Relaxed point defects in SrBiO3 (P21/c)

Each is one defect in a periodic cell, named by the atoms that it adds and removes. Nearby atoms may have rearranged, and its site needn't be the most stable one. Unless it was free, the lattice is the bulk crystal's, which may come from another functional.

One interstitial Co atom (Bi16CoO48Sr16, net moment 3 μB), relaxed in r2SCAN with the lattice free:
81
Lattice="-11.8717 -0.0136 -0.0055 -5.93 -6.1878 8.5936 -5.9159 6.2237 8.6294" pbc="T T T"
Bi -5.949 -0.003 0.064
O -11.279 0.025 1.994
Sr -8.818 -0.429 2.067
Sr -2.981 -0.431 2.12
O -5.38 0.277 2.099
O -7.879 1.371 3.66
O -7.231 -1.838 3.794
O -13.726 1.041 3.767
O -13.051 -2.006 3.968
Bi -8.882 -3.086 4.335
Bi -2.976 -3.098 4.305
Bi -11.897 -0.103 4.318
Bi -6.045 0.105 4.259
O -4.112 -1.349 4.638
O -4.838 1.995 4.614
O -10.61 1.895 4.763
O -10.048 -1.426 4.924
Sr -14.893 0.311 6.246
O -8.206 -3.379 6.309
Sr -5.84 -2.766 6.347
O -8.224 2.775 6.326
O -14.335 -3.309 6.419
Sr -9.084 0.308 6.384
Sr -5.826 3.452 6.371
Sr -11.823 -2.758 6.487
O -14.116 2.788 6.523
Sr -11.738 3.391 6.506
O -12.483 -0.263 6.56
O -6.704 -0.344 6.579
O -16.591 1.701 7.772
O -16.094 -1.242 7.862
O -10.649 1.674 8.026
O -16.747 -4.427 8.135
O -10.171 -1.254 8.086
O -16.028 5.015 8.114
O -10.717 -4.329 8.189
O -10.159 5.101 8.294
Bi -5.865 0.105 8.428
Bi -14.764 3.041 8.539
Bi -14.96 -3.002 8.555
Bi -8.99 -3.048 8.599
Bi -11.833 0.015 8.597
Bi -8.794 3.037 8.573
Bi -5.896 6.111 8.575
O -7.676 -5.206 8.995
O -13.558 -5.005 8.977
O -6.929 4.281 8.991
O -13.025 -1.685 9.11
O -13.44 1.296 9.118
O -7.563 1.276 9.119
O -12.968 4.434 9.12
O -6.691 -1.561 9.476
O -16.894 0.389 10.405
O -11.204 0.277 10.622
Sr -18.173 -3.902 10.67
Sr -11.945 -3.368 10.742
O -9.522 -2.741 10.684
Sr -8.754 -0.253 10.85
Sr -14.482 -0.184 10.798
Sr -17.86 2.798 10.818
Sr -11.922 2.835 10.818
O -15.859 -2.547 10.946
O -9.379 3.274 10.86
Co -17.337 -1.349 11.008
O -15.5 3.362 11.009
O -18.672 -1.839 12.272
O -13.231 -1.88 12.389
O -13.633 1.463 12.391
O -19.63 1.364 12.572
Bi -8.891 -3.064 12.869
Bi -14.902 -3.045 12.924
Bi -11.772 0.046 12.914
Bi -17.733 0.148 13.236
O -9.953 -1.091 13.348
O -10.63 1.933 13.339
O -15.939 -1.284 13.646
O -16.457 1.901 13.6
O -12.399 -0.238 15.129
Sr -20.872 0.395 15.113
O -18.426 -0.239 15.223
Sr -14.813 0.391 15.2
